Relaxed structures: P63/mmc MnTe(0001) on R-3c Ga2O3(0001)

4 cells of MnTe(0001) on 3 of Ga2O3(0001), with [1-210] along [10-10]; the film is strained by +5.0% and +5.0% in the plane and −3.2% along its normal. The learned potential PET-MAD placed the film on the substrate, for up to three pairs of terminations. DFT then relaxed up to 6 Å on each side of the interface, with the rest of the substrate held and the rest of the film rigid, and the same atoms of each slab alone.

The interface (48 Ga, 28 Mn, 72 O and 28 Te atoms), relaxed in r2SCAN+rVV10:
176
Lattice="0 8.6351 0 -7.4782 -4.3175 0 0 0 56" pbc="T T F"
Ga -2.493 -1.439 7.035
Ga -4.986 2.878 7.035
Ga 0 2.878 7.035
O -5.712 -1.377 7.168
O -3.431 0.06 7.17
O -5.817 1.317 7.17
O -0.831 1.317 7.17
O -3.219 2.94 7.168
O -5.924 4.377 7.17
O -0.939 4.377 7.17
O -3.324 5.635 7.17
O -0.726 7.258 7.168
Ga -4.987 -2.879 8.058
Ga -2.494 1.438 8.058
Ga -0.001 5.756 8.058
Ga -4.986 0 8.412
Ga -0.001 0 8.412
Ga -2.493 4.318 8.412
O -6.526 -2.884 9.409
O -4.22 -1.541 9.408
O -6.703 0.106 9.408
O -1.718 0.107 9.408
O -4.033 1.434 9.409
O -6.713 2.776 9.408
O -1.727 2.776 9.408
O -4.21 4.424 9.408
O -1.54 5.751 9.409
Ga -2.494 -1.439 10.265
Ga -4.986 2.879 10.265
Ga -0.001 2.879 10.265
Ga -4.986 -2.878 10.828
Ga -2.493 1.44 10.828
Ga 0 5.757 10.828
O -5.966 -1.439 11.659
O -3.249 -0.129 11.659
O -5.742 1.568 11.659
O -0.756 1.568 11.659
O -3.473 2.878 11.659
O -5.742 4.188 11.659
O -0.756 4.188 11.659
O -3.249 5.886 11.659
O -0.98 7.196 11.659
Ga -4.986 0 12.483
Ga 0 0 12.483
Ga -2.493 4.318 12.483
Ga -2.493 -1.439 13.072
Ga -4.986 2.878 13.072
Ga 0 2.878 13.072
O -6.722 -3.008 13.896
O -4.229 -1.31 13.896
O -6.498 0 13.896
O -1.513 0 13.896
O -4.229 1.31 13.896
O -6.722 3.008 13.896
O -1.736 3.008 13.896
O -4.005 4.318 13.896
O -1.736 5.628 13.896
Ga -4.986 -2.878 14.72
Ga -2.493 1.439 14.72
Ga 0 5.757 14.72
Ga -4.986 0 15.309
Ga 0 0 15.309
Ga -2.493 4.318 15.309
O -5.742 -1.568 16.133
O -3.249 0.129 16.133
O -5.966 1.439 16.133
O -0.98 1.439 16.133
O -3.249 2.749 16.133
O -5.742 4.447 16.133
O -0.756 4.447 16.133
O -3.473 5.757 16.133
O -0.756 7.067 16.133
Ga -2.493 -1.439 16.957
Ga -4.986 2.878 16.957
Ga 0 2.878 16.957
Ga -4.986 -2.878 17.545
Ga -2.493 1.439 17.545
Ga 0 5.757 17.545
O -6.723 -2.75 18.364
O -4.008 -1.428 18.363
O -6.719 -0.128 18.367
O -1.725 -0.131 18.367
O -4.234 1.556 18.372
O -6.505 2.882 18.371
O -1.514 2.883 18.362
O -4.223 4.189 18.365
O -1.742 5.881 18.36
Ga -7.472 -4.309 19.201
Ga -4.993 -0.005 19.207
Ga -2.491 4.314 19.188
Ga -2.488 -1.435 19.737
Ga -4.987 2.872 19.764
Ga -0.004 2.879 19.773
O -5.746 -1.332 20.61
O -3.431 -0.008 20.648
O -5.763 1.326 20.631
O -0.778 1.324 20.61
O -3.252 2.974 20.599
O -5.947 4.321 20.603
O -0.955 4.332 20.608
O -3.265 5.671 20.618
O -0.783 7.284 20.649
Ga -4.998 -2.872 21.593
Ga -7.476 1.424 21.636
Ga -2.49 1.444 21.618
Ga -2.48 4.31 21.938
Ga -5.004 -0.004 21.983
Ga -7.473 4.32 21.965
O -6.536 -2.941 22.844
Ga -2.493 -1.437 22.833
O -1.776 2.818 22.846
O -4.157 4.442 22.782
O -4.269 -1.503 22.879
O -6.663 0.098 22.876
O -1.653 0.128 22.876
O -4.055 1.374 22.865
O -6.752 2.815 22.866
O -1.564 5.683 22.878
Ga -4.982 2.881 23.046
Ga -0.015 2.853 23.171
Te -4.407 3.855 25.829
Te -0.212 2.498 26.041
Mn -5.257 -2.518 27.114
Mn -2.028 4.255 27.128
Mn -1.313 0.587 27.671
Mn -5.187 2.508 27.956
Te -2.714 6.801 28.462
Te -6.391 0.425 29.196
Te -2.679 2.499 29.31
Te -6.449 4.677 29.305
Mn -5.085 -1.691 30.61
Mn -1.392 4.805 30.62
Mn -1.351 0.514 30.887
Mn -5.204 2.48 30.852
Te -3.89 0.436 32.332
Te -0.151 2.595 32.332
Te -3.89 4.754 32.332
Te -0.151 6.913 32.332
Mn -5.136 -1.722 33.922
Mn -1.397 0.436 33.922
Mn -5.136 2.595 33.922
Mn -1.397 4.754 33.922
Te -6.383 0.436 35.513
Te -2.644 2.595 35.513
Te -6.383 4.754 35.513
Te -2.644 6.913 35.513
Mn -5.136 -1.722 37.103
Mn -1.397 0.436 37.103
Mn -5.136 2.595 37.103
Mn -1.397 4.754 37.103
Te -3.89 0.436 38.694
Te -0.151 2.595 38.694
Te -3.89 4.754 38.694
Te -0.151 6.913 38.694
Mn -5.136 -1.722 40.284
Mn -1.397 0.436 40.284
Mn -5.136 2.595 40.284
Mn -1.397 4.754 40.284
Te -6.383 0.436 41.874
Te -2.644 2.595 41.874
Te -6.383 4.754 41.874
Te -2.644 6.913 41.874
Mn -5.069 -1.601 43.504
Mn -1.329 4.875 43.504
Mn -1.473 0.325 43.685
Mn -5.212 2.484 43.685
Te -0.143 2.622 45.011
Te -3.882 4.78 45.011
Te -3.923 0.383 45.526
Te -0.184 6.86 45.526
Mn -5.275 -1.947 46.675
Mn -1.536 4.529 46.675
Mn -1.104 1.001 47.21
Mn -4.843 3.16 47.21
Te -6.217 -3.543 48.66
Te -2.477 2.934 48.66

The strained slab of P63/mmc MnTe(0001) alone (28 Mn and 28 Te atoms), relaxed in r2SCAN+rVV10:
56
Lattice="0 8.6351 0 -7.4782 -4.3175 0 0 0 38.4" pbc="T T F"
Te -0.453 2.215 7.943
Te -4.076 4.561 8.039
Mn -5.579 -2.174 9.35
Mn -1.689 4.225 9.36
Mn -1.315 0.622 9.918
Mn -5.019 2.842 9.884
Te -6.341 0.505 10.885
Te -2.576 7.011 11.051
Te -2.661 2.596 11.445
Te -6.401 4.758 11.444
Mn -5.042 -1.577 12.692
Mn -1.311 4.898 12.702
Mn -1.432 0.374 12.911
Mn -5.159 2.56 12.912
Te -3.876 0.465 14.439
Te -0.137 2.623 14.439
Te -3.876 4.782 14.439
Te -0.137 6.941 14.439
Mn -5.122 -1.694 16.029
Mn -1.383 0.465 16.029
Mn -5.122 2.623 16.029
Mn -1.383 4.782 16.029
Te -6.369 0.465 17.62
Te -2.63 2.623 17.62
Te -6.369 4.782 17.62
Te -2.63 6.941 17.62
Mn -5.122 -1.694 19.21
Mn -1.383 0.465 19.21
Mn -5.122 2.623 19.21
Mn -1.383 4.782 19.21
Te -3.876 0.465 20.8
Te -0.137 2.623 20.8
Te -3.876 4.782 20.8
Te -0.137 6.941 20.8
Mn -5.122 -1.694 22.391
Mn -1.383 0.465 22.391
Mn -5.122 2.623 22.391
Mn -1.383 4.782 22.391
Te -6.369 0.465 23.981
Te -2.63 2.623 23.981
Te -6.369 4.782 23.981
Te -2.63 6.941 23.981
Mn -5.054 -1.573 25.611
Mn -1.315 4.903 25.611
Mn -1.459 0.354 25.792
Mn -5.198 2.513 25.792
Te -0.129 2.65 27.119
Te -3.868 4.809 27.119
Te -3.909 0.412 27.633
Te -0.17 6.888 27.633
Mn -5.261 -1.919 28.782
Mn -1.522 4.557 28.782
Mn -1.09 1.029 29.317
Mn -4.829 3.188 29.317
Te -6.202 -3.514 30.767
Te -2.463 2.962 30.767
